Relaxed crystal structures

KCu2Se2 (I4/mmm), relaxed in PBEsol:
{"group": "I4/mmm", "cell": {"a": 3.875, "c": 13.763}, "sites": [["K", "2a", 0, 0, 0], ["Cu", "4d", 0, 0.5, 0.25], ["Se", "4e", 0, 0, 0.3569]]}

CsZn2As2 (I4/mmm), relaxed in PBEsol:
{"group": "I4/mmm", "cell": {"a": 3.965, "c": 15.659}, "sites": [["Cs", "2a", 0, 0, 0], ["Zn", "4d", 0, 0.5, 0.25], ["As", "4e", 0, 0, 0.3501]]}

KCd2As2 (I4/mmm), relaxed in PBEsol:
{"group": "I4/mmm", "cell": {"a": 4.467, "c": 12.301}, "sites": [["K", "2a", 0, 0, 0], ["Cd", "4d", 0, 0.5, 0.25], ["As", "4e", 0, 0, 0.3827]]}
